Relaxed structures from a DFT study of these cases:
- an O vacancy with added N near the interface of amorphous HfO2 on amorphous In2O3
- an O vacancy near the interface of amorphous HfO2 on amorphous In2O3

They can include metastable forms and reference structures, such as a clean host or a free molecule. Learned potentials proposed many of the starting structures, and made any amorphous part.

A periodic cell (Hf40In52NO157, charge +2, net moment 1 μB), relaxed in r2SCAN:
250
Lattice="11 0 0 0 11 0 0 0 26.2338" pbc="T T T"
Hf 7.727 8.135 0.226
Hf 5.616 5.459 0.341
O 5.779 9.495 0.268
In 1.843 5.563 0.372
O 9.534 7.153 0.391
In 9.758 0.224 0.502
O 10.811 4.587 0.51
O 3.877 6.394 0.48
O 1.05 0.807 0.581
O 7.685 0.9 0.62
O 2.576 3.626 1.03
O 2.521 9.481 1.178
In 4.263 8.278 1.255
In 5.771 0.353 1.378
O 8.695 9.497 1.543
O 3.782 1.238 1.569
In 0.659 2.821 1.578
O 6.487 7.203 1.589
In 10.881 8.486 1.808
O 9.829 1.811 1.897
In 7.933 2.941 1.967
O 5.471 4.674 2.153
O 1.156 6.75 2.158
In 10.102 5.664 2.341
In 2.15 0.138 2.429
O 6.11 2.076 2.523
O 8.209 4.925 2.628
In 4.157 3.08 2.66
O 0.338 4.242 3.158
O 0.216 10.15 3.239
O 4.22 7.523 3.251
O 5.918 10.275 3.311
O 1.306 1.774 3.43
In 6.533 6.028 3.399
O 9.742 7.558 3.382
In 7.797 9.252 3.352
In 2.404 6.303 3.803
In 10.076 1.026 3.874
O 8.267 2.24 3.977
O 3.279 4.4 4.138
O 2.91 10.445 4.323
In 6.468 1.099 4.493
O 7.128 7.721 4.5
O 4.494 2.108 4.568
In 4.511 9.043 4.711
In 1.265 3.455 4.825
O 8.456 10.667 4.798
In 1.079 9.386 5.038
O 2.4 7.846 5.24
O 6.407 5.175 5.344
In 9.083 7.317 5.386
O 10.465 2.208 5.531
O 9.379 5.326 5.648
O 1.29 5.484 5.638
In 8.585 3.424 5.678
In 4.851 3.846 5.748
In 3.36 0.954 5.907
O 5.215 10.805 6.113
O 6.82 2.435 6.203
O 10.431 8.848 6.23
O 1.897 2.41 6.578
O 4.718 8.034 6.572
O 1.997 10.463 6.732
In 8.72 10.055 6.823
In 2.721 6.639 7.006
In 6.123 6.487 7.064
O 7.902 7.95 7.063
In 10.788 5.224 7.184
O 4.307 5.276 7.223
O 4.318 2.434 7.327
In 0.105 1.788 7.589
O 9.668 3.429 7.651
In 6.042 1.422 7.828
N 1.422 10.59 7.932
In 5.387 9.467 7.994
O 9.748 0.338 8.109
O 7.183 10.673 8.146
O 1.622 4.953 8.192
In 2.961 3.455 8.508
O 10.296 6.785 8.48
O 7.331 5.29 8.599
O 1.95 7.611 8.647
In 0.297 8.877 8.666
O 4.444 0.09 8.996
O 6.006 7.744 9.012
In 8.276 7.267 9.086
O 1.376 2.179 9.403
In 8.705 3.677 9.488
O 6.565 2.423 9.593
O 9.439 9.047 9.629
In 2.433 0.341 9.816
In 1.016 6 9.877
In 8.527 10.96 9.972
O 3.987 4.202 10.136
In 5.973 4.547 10.081
O 10.461 4.549 10.158
O 9.294 1.906 10.639
O 1.185 9.884 10.554
O 6.504 10.091 10.839
In 5.449 0.932 10.865
In 5.623 8.073 11.12
In 0.294 2.92 11.156
O 7.896 7.404 11.159
O 3.521 7.451 11.246
O 7.739 4.318 11.325
O 3.484 1.208 11.415
O 0.41 7.201 11.447
O 1.694 4.785 11.618
O 5.708 5.971 11.633
In 9.661 8.356 11.797
In 3.686 5.442 11.999
In 1.96 8.593 11.971
O 8.961 10.357 12.02
O 6.673 1.253 12.471
In 8.211 2.651 12.476
In 7.592 5.976 12.72
O 0.885 1.604 12.766
O 10.18 3.72 12.915
In 0.123 5.562 12.93
In 2.962 2.333 13.135
O 4.467 3.726 13.115
O 5.828 8.657 13.176
In 7.111 10.31 13.179
O 0.163 9.07 13.31
O 9.435 6.859 13.391
In 10.378 10.987 13.4
O 3.133 9.113 13.587
O 9.217 1.608 14.032
O 3.94 6.117 14.148
O 7.182 3.52 14.215
O 1.603 3.903 14.228
O 3.615 1.05 14.633
Hf 0.086 2.672 14.622
O 6.641 6.071 14.563
O 8.751 9.385 14.627
O 0.738 6.435 14.731
Hf 4.532 8.115 14.726
Hf 5.383 4.34 14.822
In 2.223 10.466 14.851
O 6.853 0.38 15.131
Hf 10.412 8.055 15.122
O 0.464 0.566 15.16
Hf 2.404 5.532 15.512
Hf 7.911 2.226 15.647
O 9.657 3.659 15.673
O 1.186 8.837 15.707
O 6.205 8.479 15.83
O 3.575 3.886 15.93
O 3.854 9.771 16.097
Hf 4.909 0.644 16.199
O 5.88 2.626 16.287
O 9.19 6.551 16.253
O 3.338 7.196 16.33
Hf 7.13 6.856 16.45
Hf 8.046 10.078 16.453
O 9.11 0.834 16.591
O 0.871 2.477 16.615
O 5.692 5.378 16.715
O 10.011 9.357 16.866
Hf 9.375 4.765 17.299
Hf 0.07 0.785 17.392
O 1.727 5.086 17.369
Hf 2.26 8.54 17.372
O 8.029 3.25 17.504
O 6.243 10.746 17.478
O 3.645 1.197 17.637
Hf 2.558 3.146 17.642
O 7.816 8.381 17.766
O 1.505 10.435 17.851
Hf 6.227 4.004 18.012
O 0.646 7.505 18.131
O 7.633 5.639 18.255
O 4.382 3.47 18.561
O 10.598 4.474 18.795
Hf 9.89 8.628 18.784
O 8.477 10.383 18.811
O 10.056 1.571 19.031
O 1.477 1.683 18.955
Hf 6.562 9.681 19.108
O 3.139 9.05 19.2
Hf 2.907 0.165 19.352
Hf 1.204 5.841 19.353
O 5.821 7.845 19.364
O 2.114 3.904 19.641
O 3.147 6.264 19.588
O 9.061 7.195 19.905
O 4.947 10.722 19.9
Hf 0.22 2.935 20.111
O 6.128 4.468 20.101
Hf 7.136 6.411 20.207
O 10.5 9.887 20.231
Hf 8.931 0.592 20.412
Hf 4.076 3.683 20.522
Hf 4.019 7.687 20.498
O 7.198 1.796 20.597
O 0.524 7.403 20.662
O 3.662 1.712 20.786
O 7.177 10.229 21.052
O 0.268 4.902 21.198
O 1.922 10.752 21.202
O 9.575 2.481 21.339
O 8.421 5.136 21.288
Hf 5.614 0.775 21.511
O 5.474 6.659 21.502
Hf 0.841 9.096 21.707
Hf 7.441 3.496 21.819
Hf 9.906 6.523 21.814
O 1.082 2.456 21.98
O 3.193 4.723 22.003
O 7.801 7.586 22.005
O 2.796 8.077 22.057
O 5.371 2.85 22.167
O 9.332 0.101 22.357
O 10.021 8.504 22.638
O 4.251 10.917 22.719
Hf 2.473 1.056 22.791
Hf 8.052 9.538 22.867
Hf 1.325 4.426 22.987
Hf 10.25 1.764 23.241
O 6.455 4.783 23.221
O 0.67 6.446 23.216
Hf 6.452 6.815 23.369
O 6.785 0.336 23.491
O 8.266 2.871 23.527
Hf 4.449 4.375 23.621
O 6.158 8.848 23.642
O 0.819 0.559 23.805
O 2.986 2.806 23.811
O 1.155 8.999 23.823
O 9.249 6.239 23.904
O 4.532 6.429 23.942
Hf 2.623 7.309 23.991
O 10.837 3.594 24.059
O 2.48 5.205 24.521
Hf 5.021 10.321 24.516
Hf 10.478 7.815 24.665
O 8.59 8.949 24.784
O 3.13 0.409 24.861
O 9.33 1.128 24.944
Hf 7.379 1.766 25.029
O 3.514 8.898 24.976
In 9.328 4.589 25.172
O 6.89 6.572 25.398
O 5.444 1.14 25.537
O 4.906 3.885 25.547
Hf 1.758 10.094 25.508
O 1.259 7.335 25.641
In 3.49 2.225 25.872
O 7.733 3.62 26.131
O 10.857 9.494 26.172

A periodic cell (Hf40In52NO157, charge +1), relaxed in r2SCAN:
250
Lattice="11 0 0 0 11 0 0 0 26.2338" pbc="T T T"
Hf 7.711 8.13 0.232
O 5.776 9.5 0.254
Hf 5.566 5.467 0.352
In 1.82 5.57 0.402
O 9.501 7.136 0.374
In 9.745 0.204 0.498
O 10.796 4.584 0.505
O 3.843 6.422 0.492
O 1.034 0.767 0.593
O 7.665 0.885 0.621
O 2.551 3.627 1.018
O 2.567 9.498 1.217
In 4.298 8.28 1.322
In 5.741 0.354 1.38
O 3.755 1.23 1.578
In 0.643 2.807 1.575
O 6.425 7.235 1.61
O 8.667 9.488 1.564
O 9.812 1.792 1.886
In 10.815 8.499 1.899
In 7.906 2.922 1.968
O 5.412 4.671 2.152
O 1.1 6.756 2.182
In 10.053 5.646 2.333
In 2.14 0.114 2.501
O 6.077 2.07 2.532
O 8.139 4.928 2.558
In 4.111 3.061 2.693
O 0.266 4.219 3.155
O 4.153 7.536 3.309
O 0.203 10.15 3.311
O 5.834 10.248 3.278
O 1.354 1.814 3.378
In 6.48 5.997 3.412
O 9.612 7.511 3.351
In 7.709 9.216 3.354
In 10.02 0.98 3.854
In 2.337 6.359 3.856
O 8.243 2.229 3.966
O 3.248 4.424 4.128
In 6.437 1.069 4.506
O 7.045 7.694 4.511
O 2.839 10.515 4.481
O 4.475 2.096 4.609
In 1.266 3.458 4.795
In 4.416 9.056 4.772
O 8.35 10.663 4.777
O 2.301 7.93 5.286
In 1.001 9.545 5.282
O 6.354 5.157 5.356
In 8.986 7.235 5.381
O 10.484 2.155 5.477
O 9.362 5.255 5.624
O 1.274 5.502 5.626
In 8.615 3.337 5.709
In 4.809 3.833 5.766
In 3.367 0.956 6.035
O 5.231 10.75 6.1
O 6.843 2.373 6.222
O 10.22 8.775 6.158
O 1.935 2.498 6.55
O 4.64 7.988 6.607
In 8.626 10.018 6.809
In 2.694 6.676 7.016
In 6.078 6.455 7.099
O 7.803 7.858 7.074
In 10.782 5.17 7.164
O 4.255 5.258 7.239
N 1.11 10.562 7.217
O 4.372 2.434 7.391
In 0.155 1.597 7.482
O 9.725 3.351 7.637
O 2.537 10.728 7.598
In 6.098 1.396 7.875
In 5.316 9.441 7.995
O 9.568 0.387 8.098
O 1.62 4.985 8.193
O 7.128 10.571 8.165
O 10.279 6.737 8.445
In 2.959 3.489 8.485
O 7.333 5.257 8.605
In 0.342 9.007 8.568
O 1.907 7.648 8.652
O 5.965 7.736 9.043
O 4.631 0.125 9.106
In 8.294 7.242 9.067
O 1.42 2.104 9.344
In 8.727 3.609 9.461
O 6.666 2.414 9.619
O 9.508 9.025 9.618
In 2.591 0.362 9.731
In 0.944 6.035 9.839
In 8.543 10.929 9.963
O 4.019 4.173 10.14
In 6.007 4.53 10.101
O 10.466 4.516 10.153
O 1.286 9.934 10.409
O 9.345 1.88 10.675
In 5.521 0.943 10.929
O 6.581 10.086 10.929
In 0.334 2.888 11.108
O 7.924 7.394 11.144
In 5.658 8.069 11.132
O 3.556 7.465 11.244
O 7.78 4.318 11.329
O 3.534 1.193 11.436
O 0.45 7.216 11.455
O 1.706 4.783 11.586
O 5.729 5.961 11.65
In 9.69 8.35 11.773
In 1.992 8.638 11.892
In 3.693 5.443 11.968
O 9.01 10.347 12.018
O 6.723 1.266 12.534
In 8.266 2.659 12.476
In 7.624 5.969 12.714
O 0.914 1.605 12.756
O 10.22 3.715 12.916
In 0.164 5.555 12.917
In 2.989 2.33 13.125
O 4.485 3.732 13.114
O 5.846 8.645 13.195
In 7.157 10.291 13.183
O 0.201 9.093 13.287
In 10.429 0.015 13.359
O 9.469 6.86 13.379
O 3.137 9.116 13.557
O 9.246 1.604 14.043
O 3.956 6.117 14.148
O 7.206 3.523 14.223
O 1.631 3.905 14.222
O 3.625 1.052 14.637
Hf 0.108 2.679 14.617
O 6.675 6.064 14.563
O 8.748 9.358 14.637
O 0.751 6.429 14.732
Hf 4.532 8.116 14.712
Hf 5.403 4.343 14.814
In 2.229 10.459 14.827
O 6.87 0.37 15.146
Hf 10.422 8.054 15.106
O 0.482 0.569 15.156
Hf 2.421 5.531 15.511
Hf 7.924 2.219 15.642
O 9.679 3.656 15.678
O 1.191 8.837 15.703
O 6.19 8.464 15.845
O 3.591 3.886 15.935
O 3.85 9.771 16.088
Hf 4.916 0.641 16.199
O 5.89 2.62 16.286
O 9.206 6.552 16.253
O 3.341 7.196 16.332
Hf 7.137 6.853 16.446
Hf 8.057 10.075 16.46
O 9.122 0.829 16.598
O 0.888 2.478 16.615
O 5.701 5.376 16.712
O 10.021 9.351 16.87
Hf 9.384 4.766 17.296
Hf 0.082 0.787 17.387
O 1.74 5.087 17.373
Hf 2.265 8.541 17.368
O 8.037 3.249 17.498
O 6.242 10.736 17.484
O 3.656 1.19 17.643
Hf 2.569 3.148 17.642
O 7.822 8.376 17.77
O 1.506 10.432 17.861
Hf 6.235 4.001 18.008
O 0.655 7.505 18.141
O 7.638 5.636 18.257
O 4.391 3.467 18.565
O 10.604 4.473 18.795
Hf 9.896 8.626 18.788
O 8.479 10.38 18.811
O 10.067 1.563 19.033
O 1.486 1.683 18.956
Hf 6.564 9.673 19.111
O 3.145 9.044 19.199
Hf 2.91 0.161 19.358
Hf 1.208 5.842 19.361
O 5.822 7.838 19.372
O 2.119 3.903 19.643
O 3.15 6.263 19.607
O 9.062 7.193 19.91
O 4.947 10.707 19.912
Hf 0.225 2.932 20.113
O 6.132 4.465 20.102
Hf 7.136 6.407 20.213
O 10.495 9.882 20.243
Hf 8.932 0.587 20.412
Hf 4.078 3.676 20.527
Hf 4.019 7.689 20.513
O 7.194 1.787 20.598
O 0.524 7.405 20.676
O 3.664 1.706 20.784
O 7.179 10.221 21.053
O 0.27 4.902 21.2
O 1.919 10.745 21.207
O 9.574 2.478 21.333
O 8.421 5.132 21.295
Hf 5.611 0.765 21.523
O 5.473 6.655 21.511
Hf 0.836 9.095 21.729
Hf 7.436 3.489 21.817
Hf 9.902 6.523 21.825
O 1.08 2.457 21.981
O 3.189 4.712 22.009
O 7.797 7.581 22.01
O 2.79 8.074 22.072
O 5.367 2.843 22.169
O 9.321 0.099 22.358
O 10.013 8.503 22.653
O 4.24 10.916 22.727
Hf 2.46 1.047 22.806
Hf 8.043 9.535 22.873
Hf 1.318 4.424 22.997
Hf 10.237 1.762 23.243
O 6.45 4.774 23.225
O 0.653 6.441 23.229
Hf 6.455 6.803 23.381
O 6.773 0.323 23.486
O 8.252 2.847 23.517
Hf 4.441 4.368 23.629
O 6.148 8.837 23.641
O 0.799 0.559 23.799
O 2.978 2.799 23.82
O 1.143 8.998 23.848
O 9.223 6.242 23.906
O 4.531 6.419 23.956
Hf 2.617 7.305 24.012
O 10.817 3.596 24.054
O 2.471 5.202 24.528
Hf 5.006 10.307 24.527
Hf 10.466 7.812 24.689
O 8.577 8.957 24.799
O 3.106 0.396 24.872
O 9.318 1.109 24.941
Hf 7.369 1.755 25.033
O 3.507 8.892 24.983
In 9.313 4.595 25.181
O 6.87 6.562 25.418
O 5.425 1.14 25.529
O 4.89 3.885 25.555
O 1.255 7.33 25.649
Hf 1.758 10.072 25.566
In 3.473 2.216 25.884
O 7.737 3.587 26.117
O 10.852 9.46 26.222

A periodic cell (Hf40In52NO157, charge +3), relaxed in r2SCAN:
250
Lattice="11 0 0 0 11 0 0 0 26.2338" pbc="T T T"
Hf 7.731 8.112 0.243
In 1.852 5.523 0.346
O 5.766 9.461 0.3
Hf 5.672 5.422 0.352
O 9.546 7.136 0.39
In 9.729 0.217 0.508
O 10.809 4.563 0.497
O 3.906 6.329 0.464
O 1.035 0.812 0.578
O 7.67 0.933 0.639
O 2.594 3.594 1.036
In 4.121 8.281 1.089
O 2.364 9.456 1.202
In 5.772 0.32 1.402
O 8.674 9.51 1.529
O 3.773 1.185 1.591
In 0.658 2.804 1.568
O 6.612 7.07 1.583
In 10.985 8.468 1.752
O 9.837 1.793 1.912
In 7.931 2.893 1.974
O 1.205 6.719 2.115
O 5.503 4.645 2.174
In 10.124 5.655 2.312
In 2.143 0.128 2.463
O 6.087 2.059 2.528
In 4.155 3.075 2.656
O 8.303 4.807 2.799
O 0.4 4.255 3.126
O 4.172 7.6 3.112
O 0.266 10.111 3.233
O 1.294 1.756 3.442
In 6.622 5.985 3.392
O 9.83 7.546 3.354
In 7.848 9.275 3.362
O 5.942 10.278 3.37
In 2.458 6.289 3.731
In 10.116 0.997 3.881
O 8.252 2.123 3.975
O 3.277 4.412 4.15
In 6.434 1.13 4.512
O 7.184 7.715 4.464
O 2.882 10.436 4.483
O 4.471 2.145 4.572
In 4.545 9.005 4.628
In 1.265 3.467 4.819
O 8.635 10.593 4.811
In 1.099 9.254 4.983
O 2.49 7.773 5.222
O 6.371 5.252 5.338
In 9.111 7.309 5.352
O 10.454 2.273 5.495
In 8.576 3.451 5.569
O 9.315 5.34 5.727
O 1.203 5.47 5.658
In 4.85 3.902 5.756
In 3.441 0.984 5.946
O 6.789 2.583 6.161
O 10.531 8.698 6.228
O 5.415 10.994 6.175
O 4.862 8.211 6.519
O 1.882 2.379 6.567
In 8.864 10.021 6.819
In 2.604 6.554 6.993
In 6.11 6.56 7.037
O 7.944 8.022 7.063
In 10.718 5.179 7.24
O 4.298 5.373 7.205
O 1.75 9.911 7.2
O 4.332 2.521 7.348
In 0.076 1.829 7.552
O 9.583 3.345 7.64
N 2.423 10.87 7.571
In 6.101 1.51 7.785
In 5.619 9.56 7.953
O 10.339 10.957 7.983
O 1.586 4.904 8.203
O 7.43 10.845 8.154
In 2.94 3.433 8.548
O 10.255 6.756 8.532
O 7.307 5.322 8.585
O 1.868 7.581 8.612
In 0.246 8.88 8.66
O 4.584 0.126 8.979
O 6.04 7.801 8.997
In 8.255 7.264 9.101
O 1.377 2.097 9.37
In 8.653 3.648 9.485
O 6.58 2.49 9.571
O 9.42 9.042 9.687
In 2.522 0.341 9.83
In 0.976 5.978 9.886
O 3.975 4.205 10.148
O 10.472 4.449 10.078
In 5.953 4.597 10.06
In 8.492 10.906 10.087
O 1.262 9.843 10.378
O 9.282 1.845 10.591
In 5.494 0.989 10.831
O 6.495 10.104 10.812
In 0.286 2.865 11.15
In 5.597 8.079 11.105
O 7.868 7.401 11.179
O 3.499 7.454 11.214
O 7.728 4.326 11.321
O 3.533 1.219 11.403
O 0.391 7.187 11.454
O 1.675 4.777 11.608
O 5.686 5.984 11.63
In 9.637 8.324 11.839
In 1.932 8.595 11.934
In 3.663 5.452 12.001
O 8.911 10.317 12.097
O 6.693 1.266 12.45
In 8.221 2.668 12.479
In 7.571 5.97 12.73
O 0.935 1.635 12.779
O 10.168 3.705 12.884
In 0.136 5.539 12.963
In 2.962 2.34 13.127
O 4.453 3.737 13.114
O 5.797 8.661 13.158
In 7.036 10.32 13.193
O 0.166 9.058 13.296
O 9.43 6.829 13.415
O 3.115 9.111 13.551
In 10.209 10.866 13.628
O 9.209 1.625 14.04
O 3.922 6.128 14.143
O 7.17 3.514 14.214
O 1.563 3.958 14.237
O 3.614 1.051 14.621
Hf 0.089 2.665 14.608
O 6.625 6.064 14.569
O 8.776 9.395 14.649
Hf 4.508 8.124 14.726
Hf 5.373 4.335 14.827
O 0.732 6.442 14.759
In 2.211 10.472 14.806
O 6.845 0.371 15.128
O 0.463 0.57 15.176
Hf 10.417 8.015 15.163
Hf 2.404 5.533 15.523
Hf 7.903 2.23 15.655
O 9.649 3.655 15.667
O 1.174 8.859 15.702
O 6.207 8.483 15.804
O 3.562 3.878 15.923
O 3.836 9.775 16.074
Hf 4.891 0.646 16.203
O 5.869 2.622 16.287
O 9.172 6.548 16.26
O 3.334 7.209 16.331
Hf 7.109 6.855 16.458
Hf 8.028 10.073 16.484
O 9.104 0.823 16.583
O 0.866 2.481 16.608
O 5.673 5.373 16.719
O 9.995 9.338 16.885
Hf 9.362 4.758 17.297
Hf 0.065 0.799 17.407
O 1.728 5.087 17.377
Hf 2.248 8.554 17.367
O 8.018 3.244 17.507
O 6.225 10.744 17.482
O 3.626 1.192 17.636
Hf 2.545 3.145 17.647
O 7.79 8.377 17.772
O 1.481 10.437 17.87
Hf 6.215 4 18.017
O 0.639 7.502 18.111
O 7.618 5.634 18.256
O 4.371 3.463 18.562
O 10.588 4.474 18.79
Hf 9.893 8.627 18.803
O 8.461 10.384 18.812
O 10.037 1.58 19.037
O 1.46 1.69 18.955
Hf 6.544 9.685 19.122
O 3.132 9.057 19.193
Hf 1.196 5.842 19.346
Hf 2.892 0.167 19.361
O 5.803 7.851 19.361
O 2.101 3.904 19.645
O 3.135 6.264 19.59
O 9.041 7.199 19.907
O 4.933 10.731 19.905
Hf 0.202 2.941 20.116
O 6.115 4.466 20.102
Hf 7.119 6.412 20.204
O 10.484 9.902 20.242
Hf 8.917 0.593 20.42
Hf 4.064 3.686 20.524
Hf 4.002 7.691 20.495
O 7.186 1.801 20.605
O 0.5 7.418 20.638
O 3.645 1.715 20.798
O 7.164 10.238 21.061
O 0.251 4.907 21.195
O 1.907 10.757 21.207
O 8.407 5.138 21.282
O 9.559 2.483 21.352
Hf 5.602 0.783 21.516
O 5.456 6.66 21.487
Hf 0.829 9.097 21.706
Hf 7.426 3.505 21.825
Hf 9.89 6.525 21.807
O 1.066 2.455 21.982
O 3.178 4.72 22.001
O 7.785 7.588 22.009
O 2.781 8.091 22.056
O 5.359 2.853 22.172
O 9.317 0.106 22.371
O 10.011 8.505 22.635
O 4.241 10.915 22.726
Hf 2.466 1.065 22.789
Hf 8.045 9.535 22.873
Hf 1.313 4.427 22.976
O 6.435 4.799 23.213
O 0.678 6.461 23.196
Hf 10.235 1.769 23.251
Hf 6.415 6.832 23.359
O 6.771 0.356 23.511
O 8.253 2.903 23.551
Hf 4.434 4.382 23.623
O 6.133 8.867 23.63
O 0.811 0.568 23.825
O 2.98 2.804 23.813
O 1.15 9.008 23.823
O 9.261 6.229 23.898
O 4.495 6.447 23.911
Hf 2.597 7.311 23.986
O 10.833 3.595 24.058
O 2.469 5.201 24.513
Hf 5.015 10.33 24.518
Hf 10.465 7.807 24.659
O 8.572 8.926 24.778
O 3.128 0.409 24.858
O 9.305 1.149 24.959
Hf 7.356 1.786 25.037
O 3.491 8.892 25.054
In 9.315 4.58 25.162
O 6.86 6.59 25.371
O 4.923 3.859 25.533
Hf 1.702 10.145 25.486
O 5.437 1.118 25.567
O 1.239 7.313 25.642
In 3.504 2.213 25.875
O 10.818 9.5 26.14
O 7.7 3.67 26.167

A periodic cell (Hf40In52NO157, charge +1), relaxed in r2SCAN:
250
Lattice="11 0 0 0 11 0 0 0 26.2338" pbc="T T T"
Hf 7.721 8.123 0.222
O 5.791 9.489 0.246
Hf 5.595 5.447 0.352
In 1.841 5.557 0.393
O 9.518 7.131 0.368
In 9.748 0.185 0.482
O 10.811 4.577 0.512
O 3.869 6.401 0.487
O 1.065 0.763 0.582
O 7.673 0.881 0.614
O 2.562 3.613 1.026
O 2.579 9.482 1.205
In 4.313 8.266 1.303
In 5.761 0.343 1.378
O 3.776 1.223 1.581
In 0.651 2.791 1.564
O 6.448 7.217 1.6
O 8.687 9.473 1.554
O 9.826 1.769 1.861
In 10.846 8.468 1.867
In 7.928 2.91 1.961
O 5.436 4.658 2.156
O 1.128 6.716 2.182
In 10.077 5.629 2.357
In 2.164 0.106 2.486
O 6.102 2.055 2.546
O 8.159 4.918 2.552
In 4.145 3.047 2.696
O 0.221 4.15 3.175
O 4.183 7.54 3.296
O 0.233 10.123 3.277
O 5.872 10.236 3.266
O 1.323 1.776 3.387
In 6.513 5.999 3.406
O 9.678 7.507 3.368
In 7.75 9.216 3.353
In 10.069 0.972 3.833
In 2.382 6.349 3.852
O 8.287 2.213 3.95
O 3.252 4.408 4.112
In 6.463 1.072 4.517
O 7.111 7.684 4.502
O 2.861 10.504 4.464
O 4.479 2.1 4.627
In 4.469 9.079 4.745
In 1.285 3.444 4.792
O 8.427 10.649 4.767
In 1.057 9.495 5.197
O 2.343 7.906 5.274
O 6.343 5.188 5.35
In 9.052 7.253 5.4
O 10.494 2.075 5.52
O 9.375 5.253 5.605
O 1.281 5.493 5.61
In 8.655 3.33 5.679
In 4.792 3.882 5.754
In 3.427 0.957 6.089
O 5.374 10.772 6.05
O 6.887 2.396 6.202
O 10.333 8.799 6.189
O 1.929 2.528 6.574
O 4.679 8.037 6.575
In 8.678 10.025 6.792
In 2.682 6.732 7.041
In 10.794 5.156 7.147
In 6.083 6.512 7.075
O 7.854 7.927 7.053
O 1.275 10.492 7.12
O 4.244 5.332 7.227
O 4.413 2.536 7.385
In 0.194 1.657 7.52
O 9.713 3.327 7.643
N 2.706 10.671 7.609
In 6.146 1.495 7.885
In 5.306 9.542 7.945
O 9.943 0.11 8.166
O 1.623 5.038 8.205
O 7.271 10.702 8.169
O 10.195 6.67 8.426
In 2.956 3.527 8.484
O 7.295 5.311 8.594
O 1.772 7.715 8.608
In 0.299 9.163 8.598
O 5.986 7.844 9.006
O 4.774 0.25 9.078
In 8.265 7.268 9.072
O 1.403 2.147 9.338
In 8.706 3.659 9.464
O 6.699 2.506 9.625
In 2.635 0.378 9.652
O 9.489 8.983 9.672
In 0.86 6.086 9.817
In 8.57 10.916 9.98
O 4.008 4.185 10.147
In 5.989 4.571 10.099
O 10.446 4.523 10.163
O 1.251 10.009 10.417
O 9.335 1.881 10.638
In 5.543 0.987 10.933
O 6.58 10.111 10.947
In 0.335 2.902 11.1
In 5.644 8.107 11.113
O 7.886 7.414 11.16
O 3.539 7.498 11.194
O 7.77 4.356 11.341
O 3.534 1.18 11.399
O 0.44 7.235 11.467
O 1.685 4.803 11.571
O 5.697 5.995 11.639
In 9.666 8.347 11.802
In 1.978 8.672 11.858
In 3.664 5.47 11.953
O 9.006 10.357 12.032
O 6.729 1.298 12.542
In 8.274 2.686 12.469
O 0.919 1.617 12.749
In 7.592 5.994 12.719
O 10.22 3.714 12.907
In 0.159 5.56 12.915
In 2.995 2.322 13.094
O 4.475 3.741 13.1
O 5.832 8.659 13.192
In 7.146 10.305 13.179
In 10.445 0.035 13.337
O 0.189 9.103 13.294
O 9.457 6.854 13.385
O 3.12 9.107 13.543
O 9.247 1.611 14.033
O 3.93 6.124 14.129
O 7.205 3.543 14.224
O 1.625 3.915 14.215
O 3.627 1.05 14.615
Hf 0.11 2.684 14.614
O 6.637 6.083 14.558
O 8.727 9.339 14.642
O 0.736 6.431 14.737
Hf 4.526 8.115 14.7
Hf 5.39 4.344 14.805
In 2.227 10.458 14.812
O 6.867 0.374 15.137
O 0.485 0.574 15.147
Hf 10.416 8.061 15.105
Hf 2.41 5.534 15.502
Hf 7.922 2.224 15.63
O 9.679 3.662 15.672
O 1.188 8.842 15.702
O 3.586 3.89 15.929
O 6.174 8.467 15.85
O 3.843 9.773 16.077
Hf 4.912 0.641 16.188
O 5.885 2.619 16.276
O 9.194 6.554 16.251
O 3.338 7.194 16.326
Hf 7.126 6.859 16.443
Hf 8.054 10.079 16.452
O 9.119 0.833 16.588
O 0.885 2.479 16.613
O 5.696 5.374 16.708
O 10.021 9.363 16.868
Hf 9.381 4.769 17.29
Hf 0.079 0.784 17.379
O 1.736 5.087 17.369
Hf 2.265 8.543 17.359
O 8.035 3.251 17.489
O 6.239 10.74 17.476
O 3.651 1.189 17.63
Hf 2.567 3.15 17.635
O 7.822 8.38 17.764
O 1.502 10.432 17.86
Hf 6.232 3.999 18
O 0.653 7.506 18.136
O 7.633 5.636 18.253
O 4.39 3.461 18.56
O 10.601 4.473 18.791
Hf 9.894 8.627 18.78
O 8.477 10.383 18.808
O 10.067 1.561 19.027
O 1.486 1.684 18.952
Hf 6.563 9.676 19.103
O 3.148 9.044 19.191
Hf 2.909 0.162 19.348
Hf 1.208 5.841 19.353
O 5.825 7.839 19.365
O 2.119 3.903 19.638
O 3.151 6.26 19.601
O 9.065 7.19 19.903
O 4.948 10.712 19.902
Hf 0.226 2.932 20.106
O 6.132 4.461 20.097
Hf 7.139 6.404 20.204
O 10.495 9.879 20.238
Hf 8.935 0.585 20.408
Hf 4.079 3.675 20.521
Hf 4.021 7.688 20.502
O 7.197 1.785 20.594
O 0.528 7.401 20.672
O 3.664 1.706 20.781
O 7.178 10.218 21.05
O 0.27 4.899 21.198
O 1.922 10.743 21.199
O 9.577 2.476 21.329
O 8.422 5.13 21.288
Hf 5.613 0.764 21.514
O 5.477 6.654 21.502
Hf 0.841 9.092 21.721
Hf 7.438 3.487 21.812
Hf 9.905 6.52 21.817
O 1.083 2.455 21.977
O 3.191 4.708 22.006
O 7.803 7.577 22.006
O 2.795 8.072 22.063
O 5.369 2.84 22.165
O 9.325 0.096 22.354
O 10.019 8.499 22.647
O 4.247 10.909 22.719
Hf 2.466 1.044 22.797
Hf 8.05 9.53 22.866
Hf 1.321 4.419 22.991
Hf 10.242 1.76 23.237
O 6.452 4.77 23.22
O 0.662 6.438 23.225
Hf 6.455 6.799 23.371
O 6.778 0.32 23.486
O 8.255 2.843 23.511
Hf 4.444 4.363 23.625
O 6.158 8.833 23.638
O 0.806 0.556 23.792
O 2.982 2.793 23.817
O 1.153 8.993 23.84
O 9.237 6.235 23.903
O 4.532 6.416 23.941
Hf 2.623 7.3 24.001
O 10.822 3.592 24.054
O 2.478 5.196 24.524
Hf 5.017 10.305 24.52
Hf 10.478 7.806 24.679
O 8.59 8.955 24.793
O 3.119 0.391 24.863
O 9.323 1.109 24.936
Hf 7.374 1.753 25.025
O 3.519 8.885 24.975
In 9.327 4.597 25.189
O 6.881 6.555 25.407
O 5.433 1.133 25.532
O 4.898 3.876 25.551
O 1.266 7.324 25.648
Hf 1.772 10.068 25.554
In 3.479 2.207 25.883
O 7.739 3.591 26.116
O 10.866 9.456 26.209
